Relaxed structures from a DFT study of an adlayer of (CH3)3CN on Mo(110)

They can include metastable forms and reference structures, such as a clean host or a free molecule. Learned potentials proposed many of the starting structures, and made any amorphous part.

A slab (C12H27Mo100N3), relaxed in rev-vdW-DF2 with the first 50 atoms held:
142
Lattice="13.6343 0 0 -4.5448 12.8545 0 0 0 25" pbc="T T F"
Mo 0 0 6
Mo 2.727 0 6
Mo 5.454 0 6
Mo 8.181 0 6
Mo 10.907 0 6
Mo -0.909 2.571 6
Mo 1.818 2.571 6
Mo 4.545 2.571 6
Mo 7.272 2.571 6
Mo 9.998 2.571 6
Mo -1.818 5.142 6
Mo 0.909 5.142 6
Mo 3.636 5.142 6
Mo 6.363 5.142 6
Mo 9.089 5.142 6
Mo -2.727 7.713 6
Mo 0 7.713 6
Mo 2.727 7.713 6
Mo 5.454 7.713 6
Mo 8.181 7.713 6
Mo -3.636 10.284 6
Mo -0.909 10.284 6
Mo 1.818 10.284 6
Mo 4.545 10.284 6
Mo 7.272 10.284 6
Mo 0.909 1.286 8.226
Mo 3.636 1.286 8.226
Mo 6.363 1.286 8.226
Mo 9.089 1.286 8.226
Mo 11.816 1.286 8.226
Mo 0 3.856 8.226
Mo 2.727 3.856 8.226
Mo 5.454 3.856 8.226
Mo 8.181 3.856 8.226
Mo 10.907 3.856 8.226
Mo -0.909 6.427 8.226
Mo 1.818 6.427 8.226
Mo 4.545 6.427 8.226
Mo 7.272 6.427 8.226
Mo 9.999 6.427 8.226
Mo -1.818 8.998 8.226
Mo 0.909 8.998 8.226
Mo 3.636 8.998 8.226
Mo 6.363 8.998 8.226
Mo 9.089 8.998 8.226
Mo -2.727 11.569 8.226
Mo 0 11.569 8.226
Mo 2.727 11.569 8.226
Mo 5.454 11.569 8.226
Mo 8.181 11.569 8.226
Mo -1.806 5.131 10.407
Mo 6.357 5.143 10.444
Mo 3.635 5.163 10.428
Mo -3.637 10.287 10.449
Mo 1.836 10.289 10.426
Mo 3.639 12.838 10.429
Mo 9.07 12.847 10.427
Mo 2.719 0 10.465
Mo 10.9 0.001 10.472
Mo -0.908 2.569 10.48
Mo 1.825 2.567 10.475
Mo 4.542 2.577 10.464
Mo 7.277 2.562 10.468
Mo 9.99 2.569 10.477
Mo 0.91 5.142 10.484
Mo 9.098 5.141 10.467
Mo -2.723 7.706 10.47
Mo -0.003 7.719 10.475
Mo 2.723 7.72 10.469
Mo 5.456 7.716 10.455
Mo 8.178 7.715 10.454
Mo -0.899 10.281 10.469
Mo 4.548 10.281 10.46
Mo 7.27 10.279 10.456
Mo 0.915 12.85 10.45
Mo 11.912 1.24 12.609
Mo 3.687 1.255 12.648
Mo 6.364 1.279 12.578
Mo -0.089 3.915 12.62
Mo 5.46 3.851 12.58
Mo 8.137 3.89 12.643
Mo 1.887 6.351 12.618
Mo 4.542 6.405 12.585
Mo 7.257 6.432 12.592
Mo 9.988 6.435 12.569
Mo 0.909 8.984 12.644
Mo 3.62 8.995 12.589
Mo 6.374 8.992 12.595
Mo 9.085 9.009 12.597
Mo -2.721 11.565 12.581
Mo 0.009 11.566 12.577
Mo 2.738 11.561 12.572
Mo 5.454 11.584 12.594
Mo 8.205 11.577 12.591
Mo 0.926 1.297 12.658
Mo 9.108 1.288 12.652
Mo 2.716 3.844 12.657
Mo 10.908 3.866 12.655
Mo -0.922 6.411 12.655
Mo -1.859 9.016 12.654
N 2.338 2.205 13.941
N 9.489 2.93 13.927
N -0.479 8.056 13.926
H 1.183 6.478 15.35
H 11.182 1.465 15.445
C 2.307 2.262 15.434
C 9.517 2.872 15.421
H 0.596 3.612 15.45
C -0.394 7.982 15.418
H 8.696 0.847 15.526
H 3.064 4.311 15.534
H -1.326 6.012 15.532
H 1.784 8.158 15.504
H 0.167 1.879 15.575
H 7.467 2.141 15.587
H 4.333 3.058 15.607
H 11.668 3.184 15.557
H 9.915 5.007 15.632
H 0.147 10.086 15.635
H 1.968 0.116 15.655
H 3.689 0.586 15.657
H 8.184 4.586 15.654
H -2.477 7.372 15.652
H -1.607 9.773 15.708
C 0.991 7.463 15.822
C 8.479 1.856 15.917
C 10.915 2.447 15.879
C 0.896 2.642 15.892
C 3.311 3.311 15.932
C -1.473 7.026 15.944
C 2.682 0.883 15.996
C 9.185 4.261 15.983
C -0.619 9.384 16.003
H 1.059 7.33 16.913
H 8.488 1.806 17.018
H 10.959 2.357 16.976
H 0.849 2.738 16.988
H 3.296 3.364 17.032
H -1.428 6.962 17.043
H 2.678 0.905 17.097
H 9.201 4.242 17.084
H -0.569 9.351 17.102

A slab (C12H27Mo100N3), relaxed in rev-vdW-DF2 with the first 50 atoms held:
142
Lattice="13.6343 0 0 -4.5448 12.8545 0 0 0 25" pbc="T T F"
Mo 0 0 6
Mo 2.727 0 6
Mo 5.454 0 6
Mo 8.181 0 6
Mo 10.907 0 6
Mo -0.909 2.571 6
Mo 1.818 2.571 6
Mo 4.545 2.571 6
Mo 7.272 2.571 6
Mo 9.998 2.571 6
Mo -1.818 5.142 6
Mo 0.909 5.142 6
Mo 3.636 5.142 6
Mo 6.363 5.142 6
Mo 9.089 5.142 6
Mo -2.727 7.713 6
Mo 0 7.713 6
Mo 2.727 7.713 6
Mo 5.454 7.713 6
Mo 8.181 7.713 6
Mo -3.636 10.284 6
Mo -0.909 10.284 6
Mo 1.818 10.284 6
Mo 4.545 10.284 6
Mo 7.272 10.284 6
Mo 0.909 1.286 8.226
Mo 3.636 1.286 8.226
Mo 6.363 1.286 8.226
Mo 9.089 1.286 8.226
Mo 11.816 1.286 8.226
Mo 0 3.856 8.226
Mo 2.727 3.856 8.226
Mo 5.454 3.856 8.226
Mo 8.181 3.856 8.226
Mo 10.907 3.856 8.226
Mo -0.909 6.427 8.226
Mo 1.818 6.427 8.226
Mo 4.545 6.427 8.226
Mo 7.272 6.427 8.226
Mo 9.999 6.427 8.226
Mo -1.818 8.998 8.226
Mo 0.909 8.998 8.226
Mo 3.636 8.998 8.226
Mo 6.363 8.998 8.226
Mo 9.089 8.998 8.226
Mo -2.727 11.569 8.226
Mo 0 11.569 8.226
Mo 2.727 11.569 8.226
Mo 5.454 11.569 8.226
Mo 8.181 11.569 8.226
Mo 10.908 0.022 10.426
Mo 13.631 -0.001 10.447
Mo 3.636 5.145 10.448
Mo 9.107 5.147 10.424
Mo 2.707 7.704 10.424
Mo 10.909 7.696 10.425
Mo 0.921 12.844 10.411
Mo 8.181 0 10.486
Mo -0.904 2.573 10.455
Mo 1.817 2.572 10.456
Mo 4.55 2.565 10.47
Mo 7.268 2.577 10.474
Mo 9.995 2.578 10.468
Mo -1.815 5.139 10.461
Mo 0.909 5.136 10.454
Mo 6.373 5.14 10.468
Mo -0.007 7.712 10.468
Mo 5.446 7.714 10.465
Mo 8.184 7.71 10.453
Mo -3.63 10.274 10.468
Mo -0.916 10.284 10.475
Mo 1.818 10.283 10.484
Mo 4.551 10.28 10.473
Mo 7.268 10.29 10.465
Mo -1.81 12.853 10.47
Mo 9.163 1.21 12.619
Mo 0.897 1.288 12.597
Mo 3.626 1.294 12.571
Mo 11.815 1.263 12.585
Mo 0.014 3.846 12.595
Mo 8.185 3.848 12.637
Mo 2.723 3.868 12.598
Mo 10.894 3.854 12.589
Mo -0.91 6.439 12.587
Mo 1.84 6.436 12.587
Mo 4.553 6.424 12.581
Mo 7.28 6.43 12.578
Mo 10.009 6.42 12.572
Mo -1.81 8.998 12.64
Mo 1.004 8.953 12.611
Mo 9.091 8.989 12.58
Mo 2.638 11.633 12.633
Mo 8.188 11.562 12.579
Mo 6.355 1.276 12.658
Mo 5.414 3.877 12.652
Mo 3.648 9.008 12.651
Mo 6.405 8.972 12.655
Mo -2.759 11.604 12.651
Mo 0.008 11.578 12.661
Mo 5.445 11.558 12.651
N 6.803 2.93 13.924
N 5.04 9.932 13.941
N -1.409 10.607 13.925
H 8.447 1.343 15.35
C 6.908 2.887 15.415
H 0.468 9.313 15.376
C 4.97 10.002 15.432
C -1.343 10.529 15.417
H 3.527 11.637 15.382
H 9.092 3.009 15.48
H -1.041 8.363 15.496
H 2.79 10.01 15.522
H 5.939 0.948 15.573
H 7.512 4.979 15.588
H 4.244 7.952 15.636
H -3.279 9.539 15.608
H 0.379 11.848 15.557
H 6.08 11.881 15.558
H 4.814 2.33 15.676
H 5.75 4.717 15.692
H 6.019 8.108 15.71
H 7.1 10.422 15.657
H -3.361 11.32 15.677
H -1.192 12.693 15.658
C 8.284 2.337 15.812
C -0.542 9.288 15.828
C 3.636 10.637 15.846
C 5.813 1.969 15.969
C 6.732 4.304 15.978
C 5.069 8.582 16.008
C -2.767 10.441 15.981
C 6.133 10.854 15.959
C -0.647 11.784 15.957
H 8.359 2.215 16.904
H -0.421 9.246 16.922
H 3.581 10.762 16.939
H 5.865 1.923 17.068
H 6.798 4.288 17.077
H 5.021 8.611 17.108
H -2.739 10.402 17.081
H 6.1 10.909 17.058
H -0.589 11.752 17.056

A slab (C12H27Mo100N3), relaxed in rev-vdW-DF2 with the first 50 atoms held:
142
Lattice="13.6343 0 0 -4.5448 12.8545 0 0 0 25" pbc="T T F"
Mo 0 0 6
Mo 2.727 0 6
Mo 5.454 0 6
Mo 8.181 0 6
Mo 10.907 0 6
Mo -0.909 2.571 6
Mo 1.818 2.571 6
Mo 4.545 2.571 6
Mo 7.272 2.571 6
Mo 9.998 2.571 6
Mo -1.818 5.142 6
Mo 0.909 5.142 6
Mo 3.636 5.142 6
Mo 6.363 5.142 6
Mo 9.089 5.142 6
Mo -2.727 7.713 6
Mo 0 7.713 6
Mo 2.727 7.713 6
Mo 5.454 7.713 6
Mo 8.181 7.713 6
Mo -3.636 10.284 6
Mo -0.909 10.284 6
Mo 1.818 10.284 6
Mo 4.545 10.284 6
Mo 7.272 10.284 6
Mo 0.909 1.286 8.226
Mo 3.636 1.286 8.226
Mo 6.363 1.286 8.226
Mo 9.089 1.286 8.226
Mo 11.816 1.286 8.226
Mo 0 3.856 8.226
Mo 2.727 3.856 8.226
Mo 5.454 3.856 8.226
Mo 8.181 3.856 8.226
Mo 10.907 3.856 8.226
Mo -0.909 6.427 8.226
Mo 1.818 6.427 8.226
Mo 4.545 6.427 8.226
Mo 7.272 6.427 8.226
Mo 9.999 6.427 8.226
Mo -1.818 8.998 8.226
Mo 0.909 8.998 8.226
Mo 3.636 8.998 8.226
Mo 6.363 8.998 8.226
Mo 9.089 8.998 8.226
Mo -2.727 11.569 8.226
Mo 0 11.569 8.226
Mo 2.727 11.569 8.226
Mo 5.454 11.569 8.226
Mo 8.181 11.569 8.226
Mo 10.908 0.021 10.426
Mo 13.63 0 10.447
Mo 3.635 5.145 10.447
Mo 9.107 5.147 10.426
Mo 2.708 7.705 10.428
Mo 10.91 7.696 10.428
Mo 0.922 12.846 10.406
Mo 8.183 0.001 10.483
Mo -0.904 2.574 10.454
Mo 1.816 2.572 10.455
Mo 4.548 2.564 10.47
Mo 7.269 2.578 10.475
Mo 9.996 2.577 10.47
Mo -1.815 5.138 10.46
Mo 0.908 5.138 10.456
Mo 6.374 5.139 10.469
Mo -0.008 7.714 10.471
Mo 5.447 7.712 10.465
Mo 8.186 7.709 10.451
Mo -3.63 10.276 10.469
Mo -0.917 10.282 10.477
Mo 1.82 10.284 10.481
Mo 4.551 10.278 10.474
Mo 7.268 10.291 10.465
Mo -1.809 12.852 10.468
Mo 9.162 1.209 12.612
Mo 0.896 1.286 12.594
Mo 3.626 1.292 12.569
Mo 11.815 1.261 12.588
Mo 0.012 3.849 12.595
Mo 8.181 3.844 12.643
Mo 2.722 3.866 12.597
Mo 10.894 3.852 12.588
Mo -0.909 6.442 12.593
Mo 1.84 6.435 12.587
Mo 4.553 6.42 12.579
Mo 7.281 6.425 12.58
Mo 10.01 6.418 12.572
Mo 1.004 8.954 12.614
Mo 6.406 8.96 12.65
Mo 9.091 8.991 12.576
Mo -2.765 11.597 12.649
Mo 2.64 11.629 12.618
Mo 8.185 11.564 12.583
Mo 6.354 1.272 12.655
Mo 5.41 3.875 12.653
Mo -1.8 8.998 12.651
Mo 3.645 9.012 12.656
Mo 5.45 11.55 12.658
Mo 0.004 11.584 12.653
N 6.791 2.922 13.926
N 5.06 9.921 13.943
N -1.395 10.633 13.926
H 8.499 1.399 15.331
C 6.88 2.853 15.416
H 0.37 9.21 15.412
C 4.991 9.936 15.435
C -1.343 10.563 15.419
H 3.143 11.092 15.428
H 5.999 0.859 15.533
H 9.053 3.092 15.507
H -2.095 8.511 15.516
H 3.326 8.521 15.533
H 0.801 10.943 15.54
H 7.371 4.969 15.629
H 4.939 7.76 15.611
H -3.365 9.764 15.608
H 4.625 12.079 15.592
H -1.008 12.707 15.645
H 4.814 2.191 15.658
H 5.625 4.614 15.713
H 7.037 9.211 15.672
H 6.891 10.989 15.657
H -2.725 12.233 15.677
C 8.28 2.37 15.816
C 5.828 1.869 15.947
C 4.348 8.633 15.934
C -2.34 9.509 15.921
C 0.075 10.178 15.859
C 4.148 11.133 15.89
C 6.624 4.248 16.002
C 6.412 10.059 16.003
C -1.712 11.936 15.995
H 8.351 2.225 16.906
H 5.878 1.806 17.045
H 4.29 8.631 17.033
H -2.312 9.449 17.02
H 0.131 10.077 16.955
H 4.021 11.132 16.984
H 6.682 4.218 17.101
H 6.385 10.063 17.104
H -1.686 11.909 17.096

A slab (C12H27Mo100N3), relaxed in rev-vdW-DF2 with the first 50 atoms held:
142
Lattice="13.6343 0 0 -4.5448 12.8545 0 0 0 25" pbc="T T F"
Mo 0 0 6
Mo 2.727 0 6
Mo 5.454 0 6
Mo 8.181 0 6
Mo 10.907 0 6
Mo -0.909 2.571 6
Mo 1.818 2.571 6
Mo 4.545 2.571 6
Mo 7.272 2.571 6
Mo 9.998 2.571 6
Mo -1.818 5.142 6
Mo 0.909 5.142 6
Mo 3.636 5.142 6
Mo 6.363 5.142 6
Mo 9.089 5.142 6
Mo -2.727 7.713 6
Mo 0 7.713 6
Mo 2.727 7.713 6
Mo 5.454 7.713 6
Mo 8.181 7.713 6
Mo -3.636 10.284 6
Mo -0.909 10.284 6
Mo 1.818 10.284 6
Mo 4.545 10.284 6
Mo 7.272 10.284 6
Mo 0.909 1.286 8.226
Mo 3.636 1.286 8.226
Mo 6.363 1.286 8.226
Mo 9.089 1.286 8.226
Mo 11.816 1.286 8.226
Mo 0 3.856 8.226
Mo 2.727 3.856 8.226
Mo 5.454 3.856 8.226
Mo 8.181 3.856 8.226
Mo 10.907 3.856 8.226
Mo -0.909 6.427 8.226
Mo 1.818 6.427 8.226
Mo 4.545 6.427 8.226
Mo 7.272 6.427 8.226
Mo 9.999 6.427 8.226
Mo -1.818 8.998 8.226
Mo 0.909 8.998 8.226
Mo 3.636 8.998 8.226
Mo 6.363 8.998 8.226
Mo 9.089 8.998 8.226
Mo -2.727 11.569 8.226
Mo 0 11.569 8.226
Mo 2.727 11.569 8.226
Mo 5.454 11.569 8.226
Mo 8.181 11.569 8.226
Mo -0.892 2.576 10.426
Mo 7.27 2.574 10.447
Mo 0.911 5.125 10.428
Mo 6.343 5.134 10.428
Mo -3.635 10.304 10.426
Mo -0.913 10.284 10.447
Mo 4.558 10.275 10.406
Mo -0.003 0.007 10.469
Mo 2.731 0.003 10.454
Mo 5.452 0.001 10.455
Mo 10.904 0.007 10.475
Mo 1.821 2.568 10.46
Mo 4.544 2.567 10.456
Mo 10.009 2.568 10.469
Mo -1.813 5.138 10.451
Mo 3.628 5.143 10.471
Mo 9.083 5.142 10.465
Mo 0.005 7.705 10.469
Mo 2.719 7.712 10.476
Mo 5.455 7.712 10.482
Mo 8.186 7.707 10.474
Mo 10.903 7.72 10.465
Mo 1.826 10.281 10.468
Mo 7.274 10.284 10.483
Mo 3.639 12.848 10.47
Mo 0.896 1.281 12.588
Mo 3.648 1.278 12.595
Mo 6.357 1.295 12.597
Mo 11.816 1.273 12.644
Mo 0.011 3.847 12.571
Mo 8.189 3.849 12.579
Mo 2.725 3.87 12.594
Mo 5.475 3.864 12.587
Mo 10.916 3.855 12.58
Mo -0.908 6.42 12.576
Mo 1.834 6.427 12.648
Mo 4.638 6.383 12.616
Mo -1.813 8.993 12.583
Mo 0.871 9.026 12.65
Mo 6.275 9.059 12.62
Mo -2.728 11.545 12.588
Mo 8.254 11.494 12.611
Mo -0.013 11.57 12.595
Mo 2.716 11.575 12.57
Mo 9.045 1.304 12.652
Mo 7.279 6.442 12.656
Mo 10.04 6.39 12.651
Mo 3.64 9.012 12.654
Mo 9.086 8.98 12.657
Mo 5.445 11.556 12.656
N 10.426 0.353 13.925
N 8.692 7.355 13.942
N 2.239 8.058 13.926
C 10.51 0.291 15.417
H 3.903 6.508 15.396
C 8.619 7.375 15.434
C 2.291 7.98 15.419
H 6.797 8.573 15.421
H 7.627 11.738 15.35
H 12.674 0.593 15.513
H 1.394 5.987 15.517
H 6.922 5.999 15.53
H 4.457 8.205 15.538
H 5.143 11.127 15.533
H 10.934 2.421 15.629
H 8.516 5.202 15.617
H 0.217 7.326 15.607
H 8.301 9.527 15.582
H 2.776 10.094 15.643
H 9.2 2.013 15.698
H 10.647 6.606 15.675
H 10.54 8.386 15.659
H 1.03 9.74 15.694
H 3.92 12.424 15.651
C 7.376 12.706 15.825
C 7.945 6.089 15.934
C 1.221 6.999 15.921
C 3.679 7.492 15.852
C 7.802 8.592 15.883
C 4.94 12.132 15.944
C 10.207 1.679 15.997
C 10.041 7.466 16.004
C 2.024 9.374 16.001
H 3.73 7.376 16.947
H 7.447 12.574 16.917
H 7.883 6.091 17.034
H 1.244 6.938 17.02
H 7.675 8.598 16.978
H 4.988 12.072 17.043
H 10.255 1.652 17.096
H 10.012 7.471 17.105
H 2.059 9.343 17.102

A slab (C16H36Mo100N4), relaxed in rev-vdW-DF2 with the first 50 atoms held:
156
Lattice="13.6343 0 0 -4.5448 12.8545 0 0 0 25" pbc="T T F"
Mo 0 0 6
Mo 2.727 0 6
Mo 5.454 0 6
Mo 8.181 0 6
Mo 10.907 0 6
Mo -0.909 2.571 6
Mo 1.818 2.571 6
Mo 4.545 2.571 6
Mo 7.272 2.571 6
Mo 9.998 2.571 6
Mo -1.818 5.142 6
Mo 0.909 5.142 6
Mo 3.636 5.142 6
Mo 6.363 5.142 6
Mo 9.089 5.142 6
Mo -2.727 7.713 6
Mo 0 7.713 6
Mo 2.727 7.713 6
Mo 5.454 7.713 6
Mo 8.181 7.713 6
Mo -3.636 10.284 6
Mo -0.909 10.284 6
Mo 1.818 10.284 6
Mo 4.545 10.284 6
Mo 7.272 10.284 6
Mo 0.909 1.286 8.226
Mo 3.636 1.286 8.226
Mo 6.363 1.286 8.226
Mo 9.089 1.286 8.226
Mo 11.816 1.286 8.226
Mo 0 3.856 8.226
Mo 2.727 3.856 8.226
Mo 5.454 3.856 8.226
Mo 8.181 3.856 8.226
Mo 10.907 3.856 8.226
Mo -0.909 6.427 8.226
Mo 1.818 6.427 8.226
Mo 4.545 6.427 8.226
Mo 7.272 6.427 8.226
Mo 9.999 6.427 8.226
Mo -1.818 8.998 8.226
Mo 0.909 8.998 8.226
Mo 3.636 8.998 8.226
Mo 6.363 8.998 8.226
Mo 9.089 8.998 8.226
Mo -2.727 11.569 8.226
Mo 0 11.569 8.226
Mo 2.727 11.569 8.226
Mo 5.454 11.569 8.226
Mo 8.181 11.569 8.226
Mo -0.894 2.562 10.403
Mo 4.531 2.58 10.404
Mo 2.745 7.715 10.427
Mo 8.183 7.73 10.424
Mo 10.903 7.716 10.448
Mo 1.821 10.28 10.448
Mo 4.542 10.267 10.424
Mo 9.981 10.282 10.429
Mo 0.001 0 10.483
Mo 5.449 0.008 10.465
Mo 1.818 2.572 10.484
Mo 7.264 2.574 10.464
Mo 10.008 2.565 10.463
Mo -1.816 5.135 10.465
Mo 0.904 5.149 10.475
Mo 3.636 5.143 10.485
Mo 6.37 5.142 10.47
Mo 9.082 5.149 10.466
Mo 0.01 7.711 10.467
Mo 5.464 7.709 10.469
Mo -0.917 10.284 10.467
Mo 7.261 10.286 10.471
Mo -1.815 12.846 10.476
Mo 3.643 12.848 10.467
Mo 6.356 12.852 10.471
Mo 6.367 1.277 12.568
Mo 0.823 1.353 12.618
Mo 2.812 3.789 12.62
Mo 8.207 3.829 12.65
Mo 10.902 3.863 12.566
Mo -0.956 6.448 12.647
Mo 7.268 6.42 12.64
Mo 9.994 6.433 12.583
Mo 4.451 6.469 12.615
Mo -1.819 8.993 12.575
Mo 0.91 8.998 12.579
Mo 3.636 9.002 12.572
Mo 6.363 8.997 12.592
Mo 9.087 8.991 12.574
Mo 0.037 11.539 12.647
Mo 8.272 11.526 12.618
Mo 2.728 11.562 12.578
Mo 5.461 11.57 12.643
Mo 3.651 1.291 12.655
Mo 9.061 1.302 12.652
Mo 11.827 1.301 12.654
Mo -0.01 3.847 12.655
Mo 5.439 3.843 12.656
Mo 1.805 6.414 12.657
Mo -2.724 11.586 12.659
N 10.445 0.326 13.93
N 6.84 4.815 13.93
N 0.403 5.494 13.935
N -1.312 12.514 13.934
H 4.818 5.874 15.336
C 10.509 0.233 15.42
H 1.413 0.969 15.449
H 2.106 4.03 15.416
C 6.75 4.877 15.42
C 0.445 5.44 15.429
H 7.607 11.653 15.374
C -1.376 12.528 15.427
H 12.671 0.505 15.53
H -0.392 3.428 15.54
H 6.204 6.992 15.511
H 5.112 11.073 15.507
H -3.147 11.248 15.52
H 5.147 0.568 15.647
H 2.966 1.839 15.582
H 6.856 2.709 15.649
H 5.195 3.351 15.554
H -1.61 4.733 15.615
H 2.597 5.742 15.578
H 8.542 6.102 15.637
H 0.875 7.57 15.637
H -1.598 10.363 15.602
H 3.907 12.385 15.616
H 9.204 1.948 15.719
H 10.937 2.358 15.66
H 8.851 4.349 15.695
H -0.862 7.172 15.666
H 0.605 11.64 15.652
C 5.803 6.014 15.821
C 7.365 12.627 15.842
C 2.426 0.93 15.893
C -0.599 4.437 15.938
C 1.842 4.999 15.879
C -2.119 11.279 15.923
C 4.92 12.078 15.921
C 10.211 1.613 16.019
C 6.206 3.544 15.954
C 8.146 5.139 16.001
C 0.136 6.834 15.992
C 0.052 12.533 15.99
H 5.643 6.03 16.911
H 7.425 12.499 16.935
H 2.321 0.94 16.99
H -0.58 4.387 17.039
H 1.884 4.879 16.974
H -2.18 11.28 17.023
H 4.952 12.009 17.02
H 10.253 1.575 17.119
H 6.146 3.564 17.054
H 8.104 5.168 17.101
H 0.156 6.814 17.093
H 0.029 12.531 17.091

A slab (C16H36Mo100N4), relaxed in rev-vdW-DF2 with the first 50 atoms held:
156
Lattice="13.6343 0 0 -4.5448 12.8545 0 0 0 25" pbc="T T F"
Mo 0 0 6
Mo 2.727 0 6
Mo 5.454 0 6
Mo 8.181 0 6
Mo 10.907 0 6
Mo -0.909 2.571 6
Mo 1.818 2.571 6
Mo 4.545 2.571 6
Mo 7.272 2.571 6
Mo 9.998 2.571 6
Mo -1.818 5.142 6
Mo 0.909 5.142 6
Mo 3.636 5.142 6
Mo 6.363 5.142 6
Mo 9.089 5.142 6
Mo -2.727 7.713 6
Mo 0 7.713 6
Mo 2.727 7.713 6
Mo 5.454 7.713 6
Mo 8.181 7.713 6
Mo -3.636 10.284 6
Mo -0.909 10.284 6
Mo 1.818 10.284 6
Mo 4.545 10.284 6
Mo 7.272 10.284 6
Mo 0.909 1.286 8.226
Mo 3.636 1.286 8.226
Mo 6.363 1.286 8.226
Mo 9.089 1.286 8.226
Mo 11.816 1.286 8.226
Mo 0 3.856 8.226
Mo 2.727 3.856 8.226
Mo 5.454 3.856 8.226
Mo 8.181 3.856 8.226
Mo 10.907 3.856 8.226
Mo -0.909 6.427 8.226
Mo 1.818 6.427 8.226
Mo 4.545 6.427 8.226
Mo 7.272 6.427 8.226
Mo 9.999 6.427 8.226
Mo -1.818 8.998 8.226
Mo 0.909 8.998 8.226
Mo 3.636 8.998 8.226
Mo 6.363 8.998 8.226
Mo 9.089 8.998 8.226
Mo -2.727 11.569 8.226
Mo 0 11.569 8.226
Mo 2.727 11.569 8.226
Mo 5.454 11.569 8.226
Mo 8.181 11.569 8.226
Mo 10.902 0.017 10.429
Mo 13.629 0.003 10.447
Mo 12.709 2.562 10.423
Mo 9.106 5.15 10.423
Mo -2.722 7.695 10.429
Mo 2.714 7.724 10.403
Mo 8.186 7.709 10.447
Mo 0.921 12.844 10.404
Mo 2.735 0 10.464
Mo 8.181 0.001 10.486
Mo 1.808 2.576 10.467
Mo 4.551 2.565 10.465
Mo 7.27 2.577 10.47
Mo 9.992 2.58 10.47
Mo -1.811 5.132 10.47
Mo 0.911 5.136 10.47
Mo 3.629 5.148 10.464
Mo 6.372 5.136 10.467
Mo 0 7.712 10.486
Mo 5.445 7.713 10.464
Mo -3.632 10.276 10.466
Mo -0.918 10.284 10.476
Mo 1.818 10.284 10.482
Mo 4.554 10.284 10.476
Mo 7.268 10.291 10.466
Mo 9.159 1.211 12.622
Mo 0.9 1.29 12.58
Mo 3.626 1.288 12.566
Mo 11.821 1.29 12.571
Mo 8.175 3.848 12.641
Mo 0.005 3.864 12.641
Mo 10.907 3.856 12.591
Mo 4.554 6.425 12.566
Mo 7.281 6.423 12.58
Mo 9.993 6.422 12.571
Mo -0.978 6.502 12.623
Mo 1.003 8.94 12.621
Mo 6.405 8.969 12.644
Mo 9.086 8.997 12.578
Mo -2.769 11.598 12.644
Mo 2.633 11.628 12.621
Mo 8.184 11.57 12.578
Mo 6.351 1.264 12.654
Mo 2.757 3.843 12.655
Mo 5.423 3.871 12.655
Mo 1.829 6.449 12.654
Mo -1.804 9.007 12.657
Mo 3.638 8.986 12.654
Mo -0.002 11.582 12.654
Mo 5.44 11.56 12.657
N 6.811 2.9 13.932
N 1.367 4.815 13.931
N 5.047 9.919 13.932
N -1.411 10.649 13.932
H 8.356 1.201 15.347
H -0.179 6.515 15.343
C 6.902 2.823 15.421
C 1.276 4.893 15.421
H 0.334 9.248 15.446
C 5.018 9.974 15.425
C -1.381 10.592 15.426
H 3.302 11.317 15.446
H 9.087 2.831 15.489
H -0.909 4.885 15.489
H -2.133 8.541 15.526
H 5.769 12.026 15.526
H 5.826 0.929 15.552
H 0.566 2.84 15.634
H 7.611 4.877 15.634
H 2.352 6.787 15.551
H 4.698 7.825 15.636
H 2.879 9.584 15.567
H -3.404 9.79 15.599
H 7.041 10.777 15.599
H 0.758 10.981 15.567
H -1.059 12.74 15.637
H 4.781 2.371 15.662
H 2.337 3.01 15.716
H 5.84 4.706 15.715
H 3.397 5.346 15.662
H 6.412 8.31 15.655
H -2.774 12.257 15.657
C 8.247 2.198 15.817
C -0.069 5.519 15.815
C -2.382 9.54 15.924
C 0.031 10.217 15.886
C 3.606 10.348 15.887
C 6.018 11.027 15.924
C 5.757 1.953 15.959
C 1.383 3.479 16.008
C 6.794 4.238 16.008
C 2.421 5.763 15.958
C 5.4 8.598 15.987
C -1.762 11.969 15.988
H 8.315 2.065 16.908
H -0.137 5.654 16.906
H -2.365 9.487 17.025
H 0.076 10.124 16.983
H 3.561 10.441 16.984
H 6.002 11.08 17.024
H 5.799 1.894 17.058
H 1.329 3.515 17.108
H 6.847 4.202 17.107
H 2.379 5.822 17.057
H 5.386 8.616 17.088
H -1.747 11.95 17.089
